Relaxed structures: I4mm Pb2ZrTiO6(110) [perovskite (100)] on P21/c Ca3WO6(001)

1 cell of Pb2ZrTiO6(110) on 1 of Ca3WO6(001), with [1-1-1] along [100]; the film is strained by +1.1% and −4.8% in the plane and +1.7% along its normal. The learned potential PET-MAD placed the film on the substrate, for up to three pairs of terminations. DFT then relaxed up to 6 Å on each side of the interface, with the rest of the substrate held and the rest of the film rigid, and the same atoms of each slab alone.

The strained slab of I4mm Pb2ZrTiO6(110) [perovskite (100)] alone (30 O, 10 Pb, 5 Ti and 5 Zr atoms), relaxed in r2SCAN+rVV10:
50
Lattice="5.5181 0 0 0 5.8114 0 0 0 32" pbc="T T F"
O 4.152 1.449 6.837
O 1.406 4.159 6.831
O 4.127 4.176 6.833
O 1.453 1.387 6.904
Zr 5.486 5.721 6.928
Ti 2.74 2.829 7.017
Pb 5.472 2.833 8.488
O 2.81 2.814 8.838
O 0.054 5.666 8.9
Pb 2.624 5.805 8.959
O 4.091 1.147 10.898
O 1.34 1.344 10.911
Zr 2.729 2.841 10.942
O 1.594 4.506 10.899
Ti 5.456 5.706 10.939
O 4.396 4.143 10.981
Pb 2.538 0.018 12.86
O 0.149 5.687 12.898
O 2.907 2.765 13.006
Pb 5.297 2.914 13.061
O 1.577 1.321 14.996
O 4.281 1.521 14.996
Ti 2.692 2.82 15.002
O 4.249 4.142 14.989
O 1.522 4.231 14.989
Zr 5.485 5.753 15.001
Pb 5.297 2.924 16.947
O 2.908 2.781 16.985
Pb 2.538 0.009 17.148
O 0.147 5.671 17.093
O 1.49 1.236 19.076
O 4.281 1.325 19.076
Zr 2.726 2.847 19.088
O 4.336 4.227 19.084
O 1.522 4.427 19.083
Ti 5.451 5.726 19.089
Pb 2.593 0.004 21.012
Pb 5.359 2.711 21.131
O 0.135 5.753 21.078
O 2.919 2.728 21.188
O 1.842 0.99 23.091
O 4.546 1.711 23.116
Ti 2.716 2.81 23.222
Zr 5.484 5.657 23.184
O 1.192 3.888 23.258
O 3.903 4.39 23.311
O 2.873 2.442 25.066
Pb 5.258 2.619 25.13
Pb 2.511 0.148 25.174
O 0.208 0.303 25.181

The interface (15 Ca, 60 O, 10 Pb, 5 Ti, 5 W and 5 Zr atoms), relaxed in r2SCAN+rVV10:
100
Lattice="5.5181 0 0 0 5.8114 0 0 0 51.84" pbc="T T F"
O 0.672 5.48 6.676
Ca 2.68 0.311 7.017
O 2.389 2.595 6.998
Ca 0.253 3.37 7.041
O 3.769 4.553 8.292
O 4.558 1.985 8.475
Ca 0.073 0.022 8.804
W 2.929 2.909 8.798
O 1.299 3.881 9.181
O 2.031 1.234 9.281
O 3.476 3.202 10.627
Ca 0.183 2.562 10.752
Ca 2.757 5.456 10.851
O 4.964 0.319 11.011
O 0.994 4.208 12.228
O 1.647 1.016 12.39
W 0.073 0 12.795
Ca 2.833 2.906 12.795
O 4.019 4.796 13.199
O 4.671 1.604 13.361
O 0.702 5.5 14.59
Ca 2.913 0.348 14.738
Ca 5.487 3.253 14.835
O 2.18 2.595 14.983
O 3.729 4.51 16.212
O 4.381 1.89 16.374
Ca 0.049 0 16.778
W 2.808 2.906 16.778
O 1.235 3.922 17.183
O 1.887 1.302 17.345
O 3.436 3.217 18.573
Ca 0.129 2.558 18.722
Ca 2.703 5.464 18.818
O 4.915 0.311 18.967
O 0.945 4.208 20.195
O 1.626 0.989 20.372
Ca 2.791 2.902 20.708
W 0.026 0.023 20.771
O 4.639 1.637 21.235
O 3.981 4.785 21.193
O 0.6 5.561 22.594
Ca 2.846 0.33 22.716
Ca 5.432 3.312 22.729
O 2.077 2.596 22.853
O 4.259 1.853 24.03
O 3.711 4.409 24.219
W 2.75 2.891 24.573
Ca 5.507 0.241 24.89
O 2.096 1.005 25.034
O 1.024 3.628 25.004
O 3.411 2.717 26.461
Zr 5.328 3.562 26.841
O 4.081 5.543 26.776
Ti 2.465 0.646 26.88
O 0.743 1.886 27.106
O 1.251 5.106 27.139
Pb 5.269 0.567 28.809
O 2.695 1.033 28.798
O 5.024 3.654 28.884
Pb 2.592 3.484 28.985
O 1.104 4.984 30.82
Zr 2.529 0.758 30.908
O 0.906 2.156 30.908
Ti 5.291 3.648 30.917
O 3.687 2.446 30.979
O 3.898 5.106 30.982
O 5.119 3.645 32.889
Pb 2.73 3.788 32.851
O 2.361 0.723 32.997
Pb 5.489 0.873 33.053
Ti 2.576 0.779 34.993
O 1.02 2.1 34.98
O 3.746 2.19 34.98
Zr 5.301 3.711 34.992
O 3.691 5.091 34.988
O 0.987 5.291 34.987
Pb 5.489 0.882 36.938
O 2.36 0.739 36.976
O 5.121 3.629 37.084
Pb 2.73 3.779 37.14
Zr 2.542 0.806 39.079
O 0.932 2.185 39.075
O 3.746 2.385 39.075
Ti 5.335 3.684 39.08
O 3.779 5.006 39.067
O 0.987 5.095 39.067
Pb 2.675 3.773 41.003
Pb 5.428 0.669 41.122
O 5.133 3.711 41.069
O 2.349 0.687 41.179
O 3.426 4.759 43.083
O 0.722 5.48 43.108
Ti 2.552 0.769 43.214
O 4.076 1.847 43.249
Zr 5.302 3.615 43.175
O 1.365 2.348 43.302
O 2.395 0.4 45.057
Pb 0.01 0.578 45.121
Pb 2.757 3.918 45.165
O 5.06 4.073 45.172
